Relaxed structures from a DFT study of atomic Cl adsorbed on Si-terminated MnP-type RhSi(011) (axes b < a < c) precovered with 3.8 (Cp) per nm²

They can include metastable forms and reference structures, such as a clean host or a free molecule. Learned potentials proposed many of the starting structures, and made any amorphous part.

A slab (C30H30Rh48Si48), relaxed in rev-vdW-DF2 with the first 48 atoms held:
156
Lattice="13.2151 0 0 -5.5688 11.9845 0 0 0 25" pbc="T T F"
Si 12.645 1.027 6
Si 5.431 1.414 6
Si 7.949 4.023 6
Si 0.735 4.41 6
Si 3.253 7.019 6
Si 9.255 7.406 6
Si -1.443 10.016 6
Si 4.559 10.403 6
Rh 10.353 0.718 6.726
Rh 1.421 2.201 6.726
Rh 5.657 3.714 6.726
Rh 9.94 5.197 6.726
Rh 0.961 6.71 6.726
Rh 5.244 8.194 6.726
Rh -3.735 9.707 6.726
Rh 0.548 11.19 6.726
Rh 3.475 0.243 6.992
Rh 7.711 1.756 6.992
Rh -1.221 3.239 6.992
Rh 3.015 4.752 6.992
Rh 7.298 6.235 6.992
Rh -1.681 7.748 6.992
Rh 2.602 9.231 6.992
Rh 6.838 10.744 6.992
Si 3.701 2.543 7.718
Si 9.702 2.93 7.718
Si -0.995 5.539 7.718
Si 5.006 5.926 7.718
Si 7.524 8.535 7.718
Si 0.31 8.922 7.718
Si 2.828 11.531 7.718
Si -4.386 11.918 7.718
Si 0.161 2.173 8.795
Si 6.162 2.559 8.795
Si 8.68 5.169 8.795
Si 1.466 5.556 8.795
Si 3.984 8.165 8.795
Si -3.23 8.552 8.795
Si -0.712 11.161 8.795
Si 5.289 11.548 8.795
Rh 6.848 0.35 9.521
Rh 11.084 1.863 9.521
Rh 2.152 3.346 9.521
Rh 6.388 4.859 9.521
Rh -2.544 6.343 9.521
Rh 1.692 7.856 9.521
Rh 5.975 9.339 9.521
Rh -3.004 10.852 9.521
Rh 4.242 1.399 9.708
Rh 8.436 2.927 9.749
Rh 3.741 5.928 9.723
Rh 8.052 7.381 9.703
Rh -0.954 8.92 9.712
Rh 3.362 10.377 9.712
Rh -0.47 4.386 9.77
Rh 7.579 11.944 9.791
Si 9.098 0.72 10.469
Si 1.98 1.079 10.45
Si 4.427 3.717 10.476
Si 10.478 4.061 10.493
Si -0.259 6.705 10.498
Si 5.76 7.069 10.473
Si 8.232 9.713 10.47
Si 1.072 10.063 10.474
Si 0.963 3.431 11.615
Si 9.455 6.407 11.646
Si 5.644 0.398 11.699
Si 11.606 0.81 11.684
Si 6.933 3.801 11.7
Si 2.222 6.782 11.738
Si 4.76 9.375 11.698
Si -2.442 9.774 11.693
Rh 3.293 0.141 12.194
Rh 3.01 4.557 12.206
Rh 7.126 6.143 12.182
Rh -1.688 7.571 12.166
Rh 2.423 9.129 12.205
Rh 7.668 1.573 12.303
Rh 6.802 10.556 12.308
Rh 0.618 1.136 12.418
Rh 4.986 2.59 12.431
Rh -1.328 3.152 12.439
Rh 9.214 4.124 12.406
Rh 4.502 7.09 12.438
Rh 8.807 8.568 12.373
Rh -0.19 10.112 12.431
Rh 4.106 11.569 12.378
Rh 0.262 5.58 12.515
Si 2.727 2.266 13.137
Si 9.896 1.927 13.197
Si 6.509 8.267 13.217
Si -4.134 10.896 13.214
Si 1.829 11.248 13.239
Si 5.199 4.895 13.284
Si -2.12 5.421 13.287
Si 0.49 7.945 13.298
C 7.776 1.515 14.528
C 0.415 1.944 14.527
C -0.463 3.106 14.52
C 6.901 10.491 14.532
H 8.332 5.939 14.633
H 7.053 2.287 14.796
C 0.401 4.264 14.769
H 6.206 11.294 14.798
H 0.01 1.006 14.908
C 1.793 2.407 14.891
H 0.063 5.286 14.926
C 7.45 0.094 14.989
C 9.216 1.808 14.992
H 11.786 3.041 15.033
C 1.687 3.854 15.035
C 6.483 9.093 14.989
C -4.849 10.673 15.001
H 6.71 4.602 15.069
H -2.495 6.972 15.102
C 5.611 4.658 15.191
C -2.671 5.88 15.169
C 0.406 7.849 15.247
H 2.523 4.504 15.283
C 9.09 5.579 15.33
H -0.345 7.055 15.383
H 5.478 9.033 15.438
H 9.338 2.769 15.514
H 0.918 11.958 15.509
H 2.378 1.823 15.615
H 5.193 2.439 15.566
H 2.343 6.697 15.624
H -4.661 11.569 15.615
C 9.623 0.597 15.746
C 8.687 9.416 15.728
H -0.99 9.6 15.695
C 3.091 11.636 15.74
H 5.383 6.845 15.799
C 7.629 8.579 15.78
C 5.057 3.471 15.891
C 1.709 7.542 15.885
C -0.046 9.1 15.913
C 5.161 5.804 16.021
H 10.6 0.491 16.223
H -3.553 9.221 16.179
H 3.189 10.641 16.172
H 7.635 7.603 16.267
C -2.065 5.283 16.393
C 8.898 4.866 16.477
H -1.021 5.361 16.683
C 1.981 8.507 16.808
C 0.889 9.464 16.834
H 7.944 4.506 16.865
C 4.357 3.887 16.985
C 10.176 4.686 17.136
C 4.41 5.335 17.058
H 2.873 8.559 17.434
H 0.841 10.335 17.489
H 3.825 3.246 17.688
H 3.918 5.939 17.821
H 10.323 4.175 18.087

A slab (C30H30Rh48Si48), relaxed in rev-vdW-DF2 with the first 48 atoms held:
156
Lattice="13.2151 0 0 -5.5688 11.9845 0 0 0 25" pbc="T T F"
Si 12.645 1.027 6
Si 5.431 1.414 6
Si 7.949 4.023 6
Si 0.735 4.41 6
Si 3.253 7.019 6
Si 9.255 7.406 6
Si -1.443 10.016 6
Si 4.559 10.403 6
Rh 10.353 0.718 6.726
Rh 1.421 2.201 6.726
Rh 5.657 3.714 6.726
Rh 9.94 5.197 6.726
Rh 0.961 6.71 6.726
Rh 5.244 8.194 6.726
Rh -3.735 9.707 6.726
Rh 0.548 11.19 6.726
Rh 3.475 0.243 6.992
Rh 7.711 1.756 6.992
Rh -1.221 3.239 6.992
Rh 3.015 4.752 6.992
Rh 7.298 6.235 6.992
Rh -1.681 7.748 6.992
Rh 2.602 9.231 6.992
Rh 6.838 10.744 6.992
Si 3.701 2.543 7.718
Si 9.702 2.93 7.718
Si -0.995 5.539 7.718
Si 5.006 5.926 7.718
Si 7.524 8.535 7.718
Si 0.31 8.922 7.718
Si 2.828 11.531 7.718
Si -4.386 11.918 7.718
Si 0.161 2.173 8.795
Si 6.162 2.559 8.795
Si 8.68 5.169 8.795
Si 1.466 5.556 8.795
Si 3.984 8.165 8.795
Si -3.23 8.552 8.795
Si -0.712 11.161 8.795
Si 5.289 11.548 8.795
Rh 6.848 0.35 9.521
Rh 11.084 1.863 9.521
Rh 2.152 3.346 9.521
Rh 6.388 4.859 9.521
Rh -2.544 6.343 9.521
Rh 1.692 7.856 9.521
Rh 5.975 9.339 9.521
Rh -3.004 10.852 9.521
Rh 4.234 1.389 9.713
Rh 8.436 2.938 9.726
Rh -0.46 4.392 9.716
Rh 3.742 5.932 9.708
Rh -0.96 8.921 9.695
Rh 7.566 11.928 9.722
Rh 8.073 7.407 9.762
Rh 3.354 10.379 9.754
Si -0.269 6.711 10.449
Si 9.101 0.74 10.476
Si 1.944 1.081 10.478
Si 4.42 3.715 10.455
Si 10.46 4.073 10.491
Si 5.758 7.059 10.499
Si 8.248 9.721 10.486
Si 1.073 10.062 10.48
Si 5.641 0.417 11.707
Si 11.644 0.825 11.711
Si 0.965 3.412 11.721
Si 6.949 3.813 11.732
Si 9.466 6.387 11.726
Si 2.27 6.806 11.692
Si 4.742 9.426 11.662
Si -2.462 9.792 11.651
Rh -1.686 7.55 12.15
Rh 3.302 0.167 12.21
Rh 7.703 1.583 12.238
Rh -1.38 3.175 12.203
Rh 3.018 4.583 12.168
Rh 6.837 10.559 12.218
Rh 7.121 6.15 12.257
Rh 2.438 9.13 12.324
Rh 0.687 1.145 12.437
Rh 4.984 2.597 12.406
Rh 0.3 5.599 12.406
Rh -0.214 10.115 12.376
Rh 4.116 11.599 12.405
Rh 9.214 4.127 12.463
Rh 4.523 7.144 12.493
Rh 8.833 8.573 12.48
Si 6.527 8.333 13.072
Si 0.482 7.901 13.203
Si -4.173 10.97 13.224
Si 1.819 11.349 13.211
Si 9.903 1.934 13.292
Si 2.718 2.306 13.268
Si 5.189 4.913 13.267
Si -1.973 5.282 13.303
H -2.518 8.627 14.472
C 2.313 9.123 14.554
C -3.522 8.973 14.724
H 3.322 8.786 14.82
H 11.96 0.223 14.873
H 8.544 7.096 15.028
C 1.16 8.229 15.001
C 1.942 10.547 14.975
H -1.93 6.824 15.14
C 8.602 8.177 15.107
C -3.82 10.375 15.104
C 10.37 1.818 15.185
C 2.543 2.567 15.192
C 5.209 4.753 15.213
C -1.933 5.723 15.224
H 11.015 2.706 15.296
H 2.707 3.658 15.264
C 11.074 0.532 15.423
H 0.281 2.622 15.418
H 4.828 3.736 15.372
H 0.317 5.357 15.423
H 3.299 5.964 15.526
H 1.436 7.299 15.52
H -3.02 11.027 15.47
H 2.726 11.082 15.526
H 7.389 4.338 15.646
C 0.221 9.132 15.715
C 0.637 10.419 15.672
H 4.594 1.763 15.841
C 1.222 2.195 15.757
C 6.53 4.98 15.828
C -0.679 5.204 15.841
C 4.356 5.835 15.759
C 7.636 9.02 15.766
C 8.119 10.303 15.806
C 3.515 1.771 15.995
H 9.158 5.444 15.998
C 9.239 1.793 16.143
C 10.216 5.242 16.134
H 0.085 11.273 16.07
H 6.679 8.687 16.159
H -0.713 8.788 16.165
H 7.613 11.161 16.235
H 8.516 2.596 16.262
C 4.848 11.826 16.401
C 6.462 6.082 16.632
C 5.119 6.621 16.576
C 1.409 1.32 16.785
H 5.113 10.837 16.779
C 9.287 0.631 16.856
C 2.828 1.046 16.923
C -0.997 4.499 16.963
H 4.771 7.503 17.117
C 10.781 4.535 17.152
H 7.277 6.498 17.224
H 0.627 0.904 17.419
H 8.589 0.331 17.639
H -0.293 3.981 17.613
H 3.265 0.367 17.656
H 10.248 4.049 17.969

A slab (C30H30Rh48Si48), relaxed in rev-vdW-DF2 with the first 48 atoms held:
156
Lattice="13.2151 0 0 -5.5688 11.9845 0 0 0 25" pbc="T T F"
Si 12.645 1.027 6
Si 5.431 1.414 6
Si 7.949 4.023 6
Si 0.735 4.41 6
Si 3.253 7.019 6
Si 9.255 7.406 6
Si -1.443 10.016 6
Si 4.559 10.403 6
Rh 10.353 0.718 6.726
Rh 1.421 2.201 6.726
Rh 5.657 3.714 6.726
Rh 9.94 5.197 6.726
Rh 0.961 6.71 6.726
Rh 5.244 8.194 6.726
Rh -3.735 9.707 6.726
Rh 0.548 11.19 6.726
Rh 3.475 0.243 6.992
Rh 7.711 1.756 6.992
Rh -1.221 3.239 6.992
Rh 3.015 4.752 6.992
Rh 7.298 6.235 6.992
Rh -1.681 7.748 6.992
Rh 2.602 9.231 6.992
Rh 6.838 10.744 6.992
Si 3.701 2.543 7.718
Si 9.702 2.93 7.718
Si -0.995 5.539 7.718
Si 5.006 5.926 7.718
Si 7.524 8.535 7.718
Si 0.31 8.922 7.718
Si 2.828 11.531 7.718
Si -4.386 11.918 7.718
Si 0.161 2.173 8.795
Si 6.162 2.559 8.795
Si 8.68 5.169 8.795
Si 1.466 5.556 8.795
Si 3.984 8.165 8.795
Si -3.23 8.552 8.795
Si -0.712 11.161 8.795
Si 5.289 11.548 8.795
Rh 6.848 0.35 9.521
Rh 11.084 1.863 9.521
Rh 2.152 3.346 9.521
Rh 6.388 4.859 9.521
Rh -2.544 6.343 9.521
Rh 1.692 7.856 9.521
Rh 5.975 9.339 9.521
Rh -3.004 10.852 9.521
Rh 4.24 1.401 9.715
Rh 3.746 5.929 9.725
Rh -0.956 8.919 9.715
Rh 3.359 10.377 9.713
Rh 7.586 11.962 9.743
Rh 8.438 2.929 9.756
Rh -0.469 4.387 9.77
Rh 8.067 7.407 9.759
Si 8.234 9.728 10.442
Si 9.092 0.722 10.468
Si 1.97 1.088 10.45
Si 4.434 3.717 10.477
Si 10.476 4.068 10.49
Si -0.255 6.705 10.501
Si 5.755 7.064 10.503
Si 1.068 10.065 10.472
Si 0.967 3.419 11.624
Si 5.63 0.402 11.697
Si 11.595 0.792 11.661
Si 6.941 3.796 11.708
Si 9.466 6.398 11.666
Si 2.246 6.784 11.729
Si 4.736 9.375 11.712
Si -2.452 9.762 11.685
Rh 6.795 10.529 12.13
Rh 3.275 0.126 12.186
Rh 3.018 4.557 12.191
Rh 7.123 6.137 12.217
Rh -1.677 7.555 12.177
Rh 2.411 9.128 12.208
Rh 7.664 1.569 12.326
Rh 0.597 1.115 12.422
Rh 4.993 2.592 12.443
Rh -1.325 3.139 12.423
Rh 9.22 4.134 12.415
Rh 8.794 8.546 12.437
Rh -0.203 10.111 12.428
Rh 4.098 11.562 12.372
Rh 0.289 5.582 12.51
Rh 4.519 7.116 12.498
Si 2.73 2.255 13.143
Si 9.898 1.939 13.171
Si 6.514 8.324 13.242
Si -4.243 10.914 13.195
Si 1.806 11.244 13.222
Si 5.215 4.914 13.282
Si -2.076 5.396 13.313
Si 0.517 7.947 13.301
C 0.443 1.82 14.52
C -0.457 2.976 14.49
C 7.8 1.462 14.567
C 8.77 8.883 14.651
C 0.392 4.134 14.787
H -3.664 8.14 14.827
H 0.051 0.873 14.896
H 7.071 2.225 14.857
C 1.805 2.3 14.928
H 0.055 5.164 14.862
H 8.455 5.542 14.904
C 7.49 0.029 14.99
C 9.263 1.732 14.97
H 11.796 2.893 15.009
C 7.358 8.527 15.037
H -1.723 9.031 14.988
C 1.656 3.736 15.126
H 3.267 6.367 15.1
C -4.201 10.293 15.097
C 4.919 4.796 15.234
H -2.422 6.874 15.176
H 4.354 3.853 15.272
C -2.512 5.774 15.25
C 0.289 7.989 15.255
H 2.446 4.409 15.442
C 9.74 0.449 15.544
H -0.061 6.966 15.452
H 7.248 7.531 15.491
C -0.77 9.006 15.509
H -3.217 10.538 15.517
H 2.392 1.69 15.628
H 9.425 2.637 15.574
C 9.307 5.344 15.556
C 4.193 6.044 15.575
C 3.194 11.498 15.567
H 1.004 11.866 15.578
C 6.874 9.682 15.823
H 10.774 0.28 15.852
H 3.321 10.46 15.874
C 7.814 10.655 15.884
H 6.819 3.996 16.137
C 6.095 4.805 16.11
C 1.377 8.372 16.184
H 2.306 7.821 16.302
H 5.878 9.737 16.262
C -1.747 5.314 16.449
H 7.708 11.59 16.435
C 4.917 6.721 16.518
C -0.331 9.875 16.465
C 9.297 4.676 16.746
H -0.709 5.544 16.67
C 6.089 5.947 16.863
H 4.667 7.695 16.941
C 0.991 9.47 16.895
H -0.88 10.734 16.851
H 8.437 4.23 17.24
C 10.632 4.667 17.302
H 6.843 6.243 17.592
H 1.578 9.976 17.662
H 10.907 4.247 18.268

A slab (C30H30Rh48Si48), relaxed in rev-vdW-DF2 with the first 48 atoms held:
156
Lattice="13.2151 0 0 -5.5688 11.9845 0 0 0 25" pbc="T T F"
Si 12.645 1.027 6
Si 5.431 1.414 6
Si 7.949 4.023 6
Si 0.735 4.41 6
Si 3.253 7.019 6
Si 9.255 7.406 6
Si -1.443 10.016 6
Si 4.559 10.403 6
Rh 10.353 0.718 6.726
Rh 1.421 2.201 6.726
Rh 5.657 3.714 6.726
Rh 9.94 5.197 6.726
Rh 0.961 6.71 6.726
Rh 5.244 8.194 6.726
Rh -3.735 9.707 6.726
Rh 0.548 11.19 6.726
Rh 3.475 0.243 6.992
Rh 7.711 1.756 6.992
Rh -1.221 3.239 6.992
Rh 3.015 4.752 6.992
Rh 7.298 6.235 6.992
Rh -1.681 7.748 6.992
Rh 2.602 9.231 6.992
Rh 6.838 10.744 6.992
Si 3.701 2.543 7.718
Si 9.702 2.93 7.718
Si -0.995 5.539 7.718
Si 5.006 5.926 7.718
Si 7.524 8.535 7.718
Si 0.31 8.922 7.718
Si 2.828 11.531 7.718
Si -4.386 11.918 7.718
Si 0.161 2.173 8.795
Si 6.162 2.559 8.795
Si 8.68 5.169 8.795
Si 1.466 5.556 8.795
Si 3.984 8.165 8.795
Si -3.23 8.552 8.795
Si -0.712 11.161 8.795
Si 5.289 11.548 8.795
Rh 6.848 0.35 9.521
Rh 11.084 1.863 9.521
Rh 2.152 3.346 9.521
Rh 6.388 4.859 9.521
Rh -2.544 6.343 9.521
Rh 1.692 7.856 9.521
Rh 5.975 9.339 9.521
Rh -3.004 10.852 9.521
Rh 4.232 1.396 9.72
Rh -0.459 4.389 9.73
Rh 3.746 5.934 9.711
Rh -0.954 8.927 9.715
Rh 3.365 10.383 9.712
Rh 7.574 11.954 9.728
Rh 8.44 2.933 9.754
Rh 8.073 7.407 9.753
Si 8.227 9.735 10.443
Si 9.106 0.73 10.475
Si 1.94 1.089 10.509
Si 4.428 3.716 10.461
Si 10.494 4.057 10.492
Si -0.265 6.708 10.484
Si 5.759 7.066 10.494
Si 1.072 10.07 10.471
Si 5.643 0.416 11.704
Si 11.661 0.822 11.702
Si 0.961 3.408 11.691
Si 6.939 3.803 11.709
Si 9.49 6.384 11.679
Si 2.259 6.805 11.723
Si 4.767 9.393 11.709
Si -2.44 9.787 11.695
Rh 3.304 0.145 12.222
Rh 3.028 4.586 12.165
Rh 7.126 6.141 12.207
Rh -1.667 7.572 12.174
Rh 2.436 9.151 12.201
Rh 6.822 10.546 12.154
Rh 7.679 1.582 12.32
Rh -1.376 3.193 12.29
Rh 4.993 2.6 12.428
Rh 9.211 4.142 12.411
Rh 8.799 8.524 12.411
Rh -0.18 10.127 12.431
Rh 4.131 11.582 12.375
Rh 0.688 1.116 12.517
Rh 0.308 5.604 12.456
Rh 4.522 7.131 12.481
Si 9.926 1.953 13.191
Si 2.739 2.364 13.218
Si 6.52 8.313 13.222
Si -4.221 10.87 13.214
Si 1.841 11.264 13.228
Si 5.209 4.933 13.274
Si -1.999 5.359 13.307
Si 0.534 7.954 13.268
C 7.768 1.507 14.557
C 8.74 8.748 14.622
H 7.013 2.255 14.82
H 9.498 7.98 14.788
C 7.479 0.073 14.993
H 12.474 0.912 15
C 0.069 1.637 15.015
C 9.208 1.816 14.992
H 8.531 5.63 14.958
C 7.324 8.421 15.018
H -1.719 8.855 15.026
C 1.426 1.353 15.141
C -0.081 3.065 15.108
H -1.043 3.562 15.133
H -2.293 6.889 15.101
C -4.194 10.14 15.089
C 2.179 2.606 15.161
C 1.157 3.654 15.222
C 4.963 4.768 15.222
C -2.42 5.797 15.21
H 3.166 6.164 15.198
C 0.369 7.949 15.218
H 1.899 0.391 15.284
H 4.458 3.794 15.25
H 1.373 4.719 15.299
H 0.118 6.891 15.385
H 7.182 7.417 15.441
H 9.351 2.768 15.525
C -0.752 8.884 15.52
H -3.198 10.328 15.517
H 0.965 11.899 15.536
C 9.399 5.436 15.588
C 4.136 5.928 15.633
C 9.671 0.585 15.674
C 3.157 11.605 15.666
H 3.08 2.666 15.778
C 6.88 9.564 15.84
C 7.841 10.512 15.909
H 3.295 10.589 16.033
H 10.675 0.467 16.084
H 6.955 4.106 16.058
C 6.154 4.839 16.081
C 1.458 8.407 16.109
H 2.435 7.937 16.17
H 5.892 9.629 16.297
C -1.617 5.351 16.384
H -0.547 5.488 16.504
C -0.344 9.777 16.467
H 7.76 11.441 16.469
C 4.813 6.622 16.597
C 9.414 4.835 16.813
C 1.017 9.465 16.848
C 6.057 5.941 16.885
H -0.939 10.593 16.879
H 4.484 7.541 17.083
C 10.773 4.79 17.308
H 8.553 4.455 17.361
H 6.794 6.272 17.616
H 1.588 10.006 17.602
H 11.078 4.386 18.273

A slab (C30ClH30Rh48Si48), relaxed in rev-vdW-DF2 with the first 48 atoms held:
157
Lattice="13.2151 0 0 -5.5688 11.9845 0 0 0 25" pbc="T T F"
Si 12.645 1.027 6
Si 5.431 1.414 6
Si 7.949 4.023 6
Si 0.735 4.41 6
Si 3.253 7.019 6
Si 9.255 7.406 6
Si -1.443 10.016 6
Si 4.559 10.403 6
Rh 10.353 0.718 6.726
Rh 1.421 2.201 6.726
Rh 5.657 3.714 6.726
Rh 9.94 5.197 6.726
Rh 0.961 6.71 6.726
Rh 5.244 8.194 6.726
Rh -3.735 9.707 6.726
Rh 0.548 11.19 6.726
Rh 3.475 0.243 6.992
Rh 7.711 1.756 6.992
Rh -1.221 3.239 6.992
Rh 3.015 4.752 6.992
Rh 7.298 6.235 6.992
Rh -1.681 7.748 6.992
Rh 2.602 9.231 6.992
Rh 6.838 10.744 6.992
Si 3.701 2.543 7.718
Si 9.702 2.93 7.718
Si -0.995 5.539 7.718
Si 5.006 5.926 7.718
Si 7.524 8.535 7.718
Si 0.31 8.922 7.718
Si 2.828 11.531 7.718
Si -4.386 11.918 7.718
Si 0.161 2.173 8.795
Si 6.162 2.559 8.795
Si 8.68 5.169 8.795
Si 1.466 5.556 8.795
Si 3.984 8.165 8.795
Si -3.23 8.552 8.795
Si -0.712 11.161 8.795
Si 5.289 11.548 8.795
Rh 6.848 0.35 9.521
Rh 11.084 1.863 9.521
Rh 2.152 3.346 9.521
Rh 6.388 4.859 9.521
Rh -2.544 6.343 9.521
Rh 1.692 7.856 9.521
Rh 5.975 9.339 9.521
Rh -3.004 10.852 9.521
Rh 4.236 1.392 9.712
Rh 8.441 2.935 9.717
Rh 3.744 5.935 9.716
Rh 8.06 7.392 9.717
Rh -0.953 8.929 9.728
Rh 3.363 10.378 9.713
Rh 7.564 11.924 9.728
Rh -0.437 4.422 9.768
Si 9.117 0.718 10.465
Si 1.939 1.077 10.485
Si 4.42 3.701 10.454
Si 10.488 4.061 10.481
Si -0.272 6.719 10.528
Si 5.754 7.086 10.478
Si 8.238 9.714 10.485
Si 1.074 10.066 10.488
Si 5.668 0.416 11.718
Si 11.651 0.809 11.734
Si 0.944 3.392 11.742
Si 6.981 3.757 11.665
Si 9.468 6.396 11.654
Si 2.221 6.797 11.667
Si 4.777 9.388 11.697
Si -2.445 9.796 11.712
Rh 3.319 0.171 12.194
Rh 7.727 1.557 12.195
Rh 3.002 4.554 12.168
Rh 7.113 6.143 12.18
Rh -1.672 7.565 12.242
Rh 2.423 9.155 12.223
Rh 6.847 10.554 12.233
Rh -1.395 3.148 12.254
Rh 5 2.602 12.438
Rh 9.197 4.094 12.4
Rh 8.822 8.572 12.419
Rh -0.189 10.13 12.444
Rh 4.127 11.562 12.395
Rh 0.707 1.121 12.467
Rh 4.482 7.119 12.458
Rh 0.293 5.563 12.566
Si 5.217 4.935 13.019
Si -2.045 5.33 13.217
Si 6.556 8.296 13.217
Si 9.902 1.919 13.292
Si 2.738 2.264 13.314
Si 0.512 7.973 13.272
Si -4.172 10.892 13.304
Si 1.859 11.294 13.265
H 2.277 5.631 14.3
C 1.29 5.939 14.653
H 3.844 8.478 14.925
H -2.122 9.06 14.864
Cl 9.982 5.406 15.015
H -0.693 11.861 15.03
H 12.433 1.264 15.072
C 1.005 7.343 15.09
C 4.679 7.802 15.11
H 9.914 0.424 15.162
H 7.376 0.752 15.195
C 10.178 1.498 15.188
C 2.834 2.743 15.224
H 2.464 3.781 15.159
H 0.3 4.013 15.181
C 6.092 8.228 15.151
C -3.66 10.721 15.178
C 1.568 11.661 15.16
H 5.085 3.17 15.265
C 0.349 5.095 15.273
H -2.98 11.585 15.283
H 1.842 7.979 15.401
C -2.982 9.419 15.427
H 6.347 9.231 15.513
C 0.154 11.371 15.504
C 11.589 1.702 15.606
C 4.616 6.484 15.557
C 4.233 2.682 15.736
H 3.707 5.904 15.707
C 6.821 7.072 15.677
H 7.899 7.038 15.805
C 5.94 6.038 15.887
H 0.994 1.778 16.148
C -0.092 7.197 16.05
C 2.35 10.826 16.108
C 2.066 1.941 16.202
H 8.306 2.34 16.204
C 9.392 2.256 16.196
H 6.198 5.043 16.247
C -0.46 5.882 16.152
C -4.746 10.758 16.194
H 3.438 10.794 16.163
H 7.767 11.58 16.322
C -3.603 8.789 16.466
C 0.125 10.47 16.529
H -0.551 8.026 16.581
C 11.611 2.493 16.717
H -1.254 5.486 16.779
C 4.259 1.911 16.86
H -3.33 7.815 16.872
C 8.527 9.623 16.946
C 1.484 10.131 16.9
H -0.78 10.096 17.009
C 2.916 1.45 17.149
C 10.25 2.831 17.083
H -0.716 2.822 17.259
H 5.143 1.665 17.447
H 1.762 9.429 17.687
H 7.86 9.366 17.769
H 9.968 3.46 17.927
H 2.639 0.8 17.98

A slab (C30ClH30Rh48Si48), relaxed in rev-vdW-DF2 with the first 48 atoms held:
157
Lattice="13.2151 0 0 -5.5688 11.9845 0 0 0 25" pbc="T T F"
Si 12.645 1.027 6
Si 5.431 1.414 6
Si 7.949 4.023 6
Si 0.735 4.41 6
Si 3.253 7.019 6
Si 9.255 7.406 6
Si -1.443 10.016 6
Si 4.559 10.403 6
Rh 10.353 0.718 6.726
Rh 1.421 2.201 6.726
Rh 5.657 3.714 6.726
Rh 9.94 5.197 6.726
Rh 0.961 6.71 6.726
Rh 5.244 8.194 6.726
Rh -3.735 9.707 6.726
Rh 0.548 11.19 6.726
Rh 3.475 0.243 6.992
Rh 7.711 1.756 6.992
Rh -1.221 3.239 6.992
Rh 3.015 4.752 6.992
Rh 7.298 6.235 6.992
Rh -1.681 7.748 6.992
Rh 2.602 9.231 6.992
Rh 6.838 10.744 6.992
Si 3.701 2.543 7.718
Si 9.702 2.93 7.718
Si -0.995 5.539 7.718
Si 5.006 5.926 7.718
Si 7.524 8.535 7.718
Si 0.31 8.922 7.718
Si 2.828 11.531 7.718
Si -4.386 11.918 7.718
Si 0.161 2.173 8.795
Si 6.162 2.559 8.795
Si 8.68 5.169 8.795
Si 1.466 5.556 8.795
Si 3.984 8.165 8.795
Si -3.23 8.552 8.795
Si -0.712 11.161 8.795
Si 5.289 11.548 8.795
Rh 6.848 0.35 9.521
Rh 11.084 1.863 9.521
Rh 2.152 3.346 9.521
Rh 6.388 4.859 9.521
Rh -2.544 6.343 9.521
Rh 1.692 7.856 9.521
Rh 5.975 9.339 9.521
Rh -3.004 10.852 9.521
Rh 4.238 1.398 9.721
Rh 8.441 2.941 9.727
Rh 3.747 5.928 9.707
Rh 3.354 10.376 9.718
Rh 7.565 11.93 9.695
Rh -0.45 4.421 9.756
Rh 8.071 7.408 9.822
Rh -0.952 8.907 9.773
Si 4.415 3.714 10.447
Si 9.106 0.717 10.463
Si 1.933 1.09 10.471
Si 10.456 4.071 10.475
Si 5.774 7.055 10.508
Si 8.236 9.738 10.452
Si 1.058 10.074 10.512
Si -0.269 6.715 10.555
Si 2.254 6.794 11.633
Si -2.448 9.793 11.627
Si 5.667 0.386 11.725
Si 11.626 0.793 11.697
Si 0.933 3.422 11.699
Si 6.966 3.784 11.678
Si 9.452 6.4 11.675
Si 4.754 9.387 11.675
Rh 6.815 10.568 12.139
Rh 3.302 0.163 12.188
Rh 7.716 1.565 12.196
Rh -1.386 3.133 12.2
Rh 3.007 4.548 12.168
Rh 2.429 9.156 12.225
Rh 0.682 1.15 12.439
Rh 4.992 2.581 12.4
Rh 7.15 6.096 12.396
Rh 4.504 7.105 12.422
Rh -1.728 7.595 12.439
Rh 4.099 11.559 12.402
Rh 9.218 4.094 12.496
Rh 8.804 8.546 12.46
Rh -0.206 10.1 12.513
Rh 0.327 5.602 12.573
Si -1.967 5.252 13.042
Si -4.25 10.953 13.106
Si 2.717 2.297 13.209
Si 5.158 4.883 13.165
Si 9.924 1.861 13.267
Si 0.633 7.931 13.276
Si 6.465 8.381 13.262
Si 1.827 11.306 13.319
H 2.377 5.608 14.406
C -2.347 8.46 14.566
C -3.749 8.79 14.597
C 7.21 5.534 14.748
C 1.389 5.929 14.741
H 3.757 8.692 14.68
H 7.534 6.572 14.805
C -1.6 9.676 14.827
H -2 7.484 14.907
C -3.852 10.247 14.919
C 5.812 5.119 15.045
H 8.768 8.065 15.016
H -0.522 9.745 14.996
H 6.104 9.934 15.003
H 5.517 1.185 15.09
C -2.483 10.712 15.067
C 10.275 1.658 15.193
H 0.403 4.003 15.165
C 8.047 4.482 15.186
H 9.136 4.52 15.198
C 1.07 7.331 15.159
C 5.974 8.846 15.158
C 1.687 11.703 15.232
H 8.083 0.447 15.281
C 0.404 5.085 15.261
H -2.214 11.74 15.292
Cl 2.635 2.396 15.363
H 5.104 5.875 15.41
C 4.556 8.457 15.385
H 11.42 3.583 15.542
H 1.881 7.995 15.472
H 4.493 11.382 15.455
C 10.676 0.284 15.592
C 5.983 0.373 15.647
H 9.307 1.967 15.619
H -4.637 10.616 15.59
C 11.395 2.504 15.659
C 5.917 3.84 15.701
C 7.248 3.46 15.756
H 5.068 3.26 16.054
C -0.472 5.866 16.096
C -0.057 7.174 16.082
C 11.903 0.338 16.186
C 12.354 1.714 16.223
H 7.594 2.53 16.199
H 2.768 10.002 16.312
C 1.893 10.646 16.259
C 6.664 8.367 16.383
H 0.088 2.049 16.639
C 4.456 7.788 16.573
H -0.496 7.994 16.646
H 7.705 8.555 16.634
H 6.876 11.475 16.605
H -1.31 5.472 16.672
C -0.036 11.769 16.788
H 3.547 7.356 16.995
C 5.759 7.748 17.198
C 0.878 10.704 17.165
H 4.629 0.053 17.335
H 0.774 10.074 18.049
H 5.975 7.304 18.17
